Relaxed crystal structures

ScW2N4 (P-3m1), relaxed in r2SCAN:
{"group": "P-3m1", "cell": {"a": 2.969, "c": 10.384}, "sites": [["Sc", "1a", 0, 0, 0], ["W", "2d", "2/3", "1/3", 0.2604], ["N", "2d", "1/3", "2/3", 0.1278], ["N", "2d", "1/3", "2/3", 0.3645]]}

ScMo3N6 (P63/mcm), relaxed in r2SCAN:
{"group": "P6_3/mcm", "cell": {"a": 5.051, "c": 18.405}, "sites": [["Sc", "4d", "1/3", "2/3", 0], ["Mo", "12k", 0.6691, 0, 0.1442], ["N", "12k", 0.3388, 0, 0.0761], ["N", "12k", 0.3354, 0, 0.2122]]}

ScMo2N4 (P63/mmc), relaxed in r2SCAN:
{"group": "P6_3/mmc", "cell": {"a": 2.981, "c": 18.273}, "sites": [["Sc", "2a", 0, 0, 0], ["Mo", "4f", "2/3", "1/3", 0.1436], ["N", "4f", "1/3", "2/3", 0.0735], ["N", "4f", "1/3", "2/3", 0.2128]]}

ZrMo3N6 (P63/mcm), relaxed in r2SCAN:
{"group": "P6_3/mcm", "cell": {"a": 5.103, "c": 18.485}, "sites": [["Zr", "4d", "1/3", "2/3", 0], ["Mo", "12k", 0.6703, 0, 0.1445], ["N", "12k", 0.3363, 0, 0.0769], ["N", "12k", 0.3373, 0, 0.2128]]}

ZrMo3N6 (P63/mcm), relaxed in PBEsol:
{"group": "P6_3/mcm", "cell": {"a": 5.067, "c": 18.415}, "sites": [["Zr", "4d", "1/3", "2/3", 0], ["Mo", "12k", 0.6694, 0, 0.1441], ["N", "12k", 0.334, 0, 0.0769], ["N", "12k", 0.3369, 0, 0.2128]]}

ZrNb2N4 (P63/mmc), relaxed in r2SCAN:
{"group": "P6_3/mmc", "cell": {"a": 3.104, "c": 18.356}, "sites": [["Zr", "2a", 0, 0, 0], ["Nb", "4f", "2/3", "1/3", 0.1442], ["N", "4f", "1/3", "2/3", 0.0724], ["N", "4f", "1/3", "2/3", 0.2116]]}

TiNb2N4 (P63/mmc), relaxed in r2SCAN:
{"group": "P6_3/mmc", "cell": {"a": 3.021, "c": 18.017}, "sites": [["Ti", "2a", 0, 0, 0], ["Nb", "4f", "2/3", "1/3", 0.1412], ["N", "4f", "1/3", "2/3", 0.0656], ["N", "4f", "1/3", "2/3", 0.2112]]}

ZrMo3N6 (Pmn21), relaxed in r2SCAN:
{"group": "Pmn2_1", "cell": {"a": 2.964, "b": 14.636, "c": 4.974}, "sites": [["Zr", "2a", 0, 0.1843, 0.667], ["Mo", "2a", 0, 0.0043, 0.0154], ["Mo", "2a", 0, 0.365, 0.3242], ["Mo", "2a", 0, 0.6313, 0.3291], ["N", "2a", 0, 0.0819, 0.3552], ["N", "2a", 0, 0.9095, 0.3425], ["N", "2a", 0, 0.2848, -0.0108], ["N", "2a", 0, 0.7213, -0.0046], ["N", "2a", 0, 0.4538, -0.0077], ["N", "2a", 0, 0.5486, -0.0077]]}

Sc3Mo8N16 (R-3m), relaxed in r2SCAN:
{"group": "R-3m", "cell": {"a": 5.873, "c": 27.483}, "sites": [["Sc", "9e", 0.5, 0, 0], ["Mo", "6c", 0, 0, 0.2359], ["Mo", "18h", 0.1657, 0.8343, 0.0958], ["N", "6c", 0, 0, 0.3827], ["N", "18h", 0.8308, 0.1692, 0.0509], ["N", "6c", 0, 0, 0.4749], ["N", "18h", 0.8335, 0.1665, 0.1418]]}

Sc3W8N16 (R-3m), relaxed in r2SCAN:
{"group": "R-3m", "cell": {"a": 5.854, "c": 27.758}, "sites": [["Sc", "9e", 0.5, 0, 0], ["W", "6c", 0, 0, 0.2358], ["W", "18h", 0.1659, 0.8341, 0.0961], ["N", "6c", 0, 0, 0.3837], ["N", "18h", 0.8315, 0.1685, 0.0513], ["N", "6c", 0, 0, 0.4747], ["N", "18h", 0.8337, 0.1663, 0.1415]]}

ScW3N6 (P63/mcm), relaxed in r2SCAN:
{"group": "P6_3/mcm", "cell": {"a": 5.055, "c": 18.467}, "sites": [["Sc", "4d", "1/3", "2/3", 0], ["W", "12k", 0.6692, 0, 0.1441], ["N", "12k", 0.3381, 0, 0.0759], ["N", "12k", 0.3357, 0, 0.2117]]}

Sc2W3N6 (P63/mcm), relaxed in r2SCAN:
{"group": "P6_3/mcm", "cell": {"a": 5.062, "c": 10.697}, "sites": [["Sc", "4d", "1/3", "2/3", 0], ["W", "6g", 0.6716, 0, 0.25], ["N", "12k", 0.3402, 0, 0.1308]]}

Sc2Mo3N6 (P63/mcm), relaxed in r2SCAN:
{"group": "P6_3/mcm", "cell": {"a": 5.06, "c": 10.668}, "sites": [["Sc", "4d", "1/3", "2/3", 0], ["Mo", "6g", 0.6713, 0, 0.25], ["N", "12k", 0.3407, 0, 0.1311]]}

Sc3Mo8N16 (P2/m), relaxed in r2SCAN:
{"group": "P2/m", "cell": {"a": 5.031, "b": 2.955, "c": 38.204, "beta": 89.79}, "sites": [["Sc", "1a", 0, 0, 0], ["Sc", "1e", 0.5, 0.5, 0], ["Sc", "2m", -0.0003, 0, 0.1422], ["Sc", "2m", 0.3354, 0, 0.38], ["Mo", "2m", 0.6618, 0, 0.0707], ["Mo", "2n", 0.1672, 0.5, 0.069], ["Mo", "2m", 0.3406, 0, 0.2088], ["Mo", "2n", 0.836, 0.5, 0.21], ["Mo", "2m", -0.0012, 0, 0.3114], ["Mo", "2n", 0.5038, 0.5, 0.3106], ["Mo", "2m", 0.6711, 0, 0.4487], ["Mo", "2n", 0.166, 0.5, 0.4496], ["N", "2m", 0.3347, 0, 0.0346], ["N", "2n", 0.8318, 0.5, 0.0354], ["N", "2m", 0.3238, 0, 0.1009], ["N", "2n", 0.8359, 0.5, 0.1029], ["N", "2m", 0.6793, 0, 0.1787], ["N", "2n", 0.1679, 0.5, 0.1762], ["N", "2m", 0.6706, 0, 0.2422], ["N", "2n", 0.1715, 0.5, 0.2421], ["N", "2m", 0.669, 0, 0.2781], ["N", "2n", 0.1678, 0.5, 0.2783], ["N", "2m", 0.6581, 0, 0.341], ["N", "2n", 0.1711, 0.5, 0.3437], ["N", "2m", 0.0119, 0, 0.4193], ["N", "2n", 0.4987, 0.5, 0.4165], ["N", "2m", 0.0006, 0, 0.4821], ["N", "2n", 0.5024, 0.5, 0.4819]]}

Sc3Mo8N16 (P63/mmc), relaxed in r2SCAN:
{"group": "P6_3/mmc", "cell": {"a": 5.87, "c": 18.349}, "sites": [["Sc", "6g", 0.5, 0, 0], ["Mo", "4f", "2/3", "1/3", 0.146], ["Mo", "12k", 0.1655, 0.331, 0.1434], ["N", "4f", "1/3", "2/3", 0.0738], ["N", "12k", 0.8308, 0.6616, 0.0763], ["N", "4f", "1/3", "2/3", 0.2121], ["N", "12k", 0.8346, 0.6692, 0.2124]]}

Sc4Mo12N21 (P-62m), relaxed in r2SCAN:
{"group": "P-62m", "cell": {"a": 5.053, "c": 17.284}, "sites": [["Sc", "4h", "1/3", "2/3", 0.2342], ["Mo", "6i", 0.6693, 0, 0.081], ["Mo", "6i", 0.3308, 0, 0.3874], ["N", "3f", 0.3367, 0, 0], ["N", "6i", 0.3385, 0, 0.153], ["N", "6i", 0.6612, 0, 0.3148], ["N", "6i", 0.6644, 0, 0.4598]]}

Sc4Mo12N21 (Cm), relaxed in PBEsol:
{"group": "Cm", "cell": {"a": 5.019, "b": 8.691, "c": 17.301, "beta": 95.55}, "sites": [["Sc", "4b", 0.1421, 0.3333, 0.4262], ["Sc", "4b", 0.2448, 0.3333, 0.7345], ["Mo", "2a", 0.3707, 0, 0.1134], ["Mo", "4b", 0.3713, 0.3336, 0.1135], ["Mo", "2a", 0.4168, 0, 0.2764], ["Mo", "4b", 0.4302, 0.3382, 0.2763], ["Mo", "2a", 0.8648, 0, 0.5815], ["Mo", "4b", 0.8583, 0.3355, 0.5815], ["Mo", "2a", 0.6272, 0, 0.8887], ["Mo", "4b", 0.6307, 0.3344, 0.8887], ["N", "2a", 0.0132, 0, 0.0407], ["N", "4b", 0.0137, 0.3331, 0.0408], ["N", "2a", 0.0625, 0, 0.1876], ["N", "4b", 0.0629, 0.3334, 0.189], ["N", "2a", 0.7817, 0, 0.3482], ["N", "4b", 0.7835, 0.3327, 0.348], ["N", "2a", 0.5087, 0, 0.5084], ["N", "4b", 0.4999, 0.3304, 0.5084], ["N", "2a", 0.5568, 0, 0.6549], ["N", "4b", 0.549, 0.3307, 0.6549], ["N", "2a", 0.9343, 0, 0.8162], ["N", "4b", 0.9409, 0.3312, 0.8162], ["N", "2a", 0.9853, 0, 0.9612], ["N", "4b", 0.9879, 0.3325, 0.9612]]}

Sc5Nb6N12 (R-3m), relaxed in r2SCAN:
{"group": "R-3m", "cell": {"a": 3.069, "c": 90.977}, "sites": [["Sc", "3a", 0, 0, 0], ["Sc", "6c", 0, 0, 0.0582], ["Sc", "6c", 0, 0, 0.1165], ["Nb", "6c", 0, 0, 0.3042], ["Nb", "6c", 0, 0, 0.4206], ["Nb", "6c", 0, 0, 0.1879], ["N", "6c", 0, 0, 0.3477], ["N", "6c", 0, 0, 0.3771], ["N", "6c", 0, 0, 0.2608], ["N", "6c", 0, 0, 0.2314], ["N", "6c", 0, 0, 0.4641], ["N", "6c", 0, 0, 0.4924]]}

Sc5Ta6N12 (R-3m), relaxed in PBEsol:
{"group": "R-3m", "cell": {"a": 3.044, "c": 90.331}, "sites": [["Sc", "3a", 0, 0, 0], ["Sc", "6c", 0, 0, 0.0582], ["Sc", "6c", 0, 0, 0.1165], ["Ta", "6c", 0, 0, 0.3043], ["Ta", "6c", 0, 0, 0.4205], ["Ta", "6c", 0, 0, 0.1881], ["N", "6c", 0, 0, 0.3478], ["N", "6c", 0, 0, 0.3769], ["N", "6c", 0, 0, 0.2607], ["N", "6c", 0, 0, 0.2316], ["N", "6c", 0, 0, 0.4642], ["N", "6c", 0, 0, 0.4922]]}

Sc7Ta8N16 (R-3m), relaxed in r2SCAN:
{"group": "R-3m", "cell": {"a": 3.058, "c": 122.696}, "sites": [["Sc", "3a", 0, 0, 0], ["Sc", "6c", 0, 0, 0.0432], ["Sc", "6c", 0, 0, 0.0863], ["Sc", "6c", 0, 0, 0.1296], ["Ta", "6c", 0, 0, 0.3549], ["Ta", "6c", 0, 0, 0.2686], ["Ta", "6c", 0, 0, 0.4412], ["Ta", "6c", 0, 0, 0.1825], ["N", "6c", 0, 0, 0.3226], ["N", "6c", 0, 0, 0.3009], ["N", "6c", 0, 0, 0.3872], ["N", "6c", 0, 0, 0.4089], ["N", "6c", 0, 0, 0.2363], ["N", "6c", 0, 0, 0.2147], ["N", "6c", 0, 0, 0.4735], ["N", "6c", 0, 0, 0.4942]]}

Sc7Ta8N16 (P-3m1), relaxed in r2SCAN:
{"group": "P-3m1", "cell": {"a": 6.103, "c": 10.568}, "sites": [["Sc", "3e", 0.5, 0, 0], ["Sc", "1b", 0, 0, 0.5], ["Sc", "3f", 0.5, 0, 0.5], ["Ta", "2d", "1/3", "2/3", 0.2524], ["Ta", "6i", 0.836, 0.164, 0.2476], ["N", "2d", "2/3", "1/3", 0.1244], ["N", "6i", 0.1714, 0.8286, 0.1311], ["N", "2d", "2/3", "1/3", 0.3737], ["N", "6i", 0.1664, 0.8336, 0.3763]]}

Sc7Ta8N16 (R-3m), relaxed in r2SCAN:
{"group": "R-3m", "cell": {"a": 6.208, "c": 30.957}, "sites": [["Sc", "9e", 0.5, 0, 0], ["Sc", "3b", 0, 0, 0.5], ["Sc", "9d", 0.5, 0, 0.5], ["Ta", "6c", 0, 0, 0.2479], ["Ta", "18h", 0.1563, 0.8437, 0.0818], ["N", "6c", 0, 0, 0.3771], ["N", "18h", 0.8266, 0.1734, 0.044], ["N", "6c", 0, 0, 0.1265], ["N", "18h", 0.4981, 0.5019, 0.1229]]}
